Relaxed crystal structures

Hg3TeS2 (C2), relaxed in r2SCANh:
{"group": "C2", "cell": {"a": 7.77, "b": 4.48, "c": 9.836, "beta": 90.71}, "sites": [["Hg", "2b", 0, 0.72, 0.5], ["Hg", "4c", 0.864, 0.0918, 0.18], ["Te", "2a", 0, 0.4626, 0], ["S", "4c", 0.7708, 0.7291, 0.3413]]}
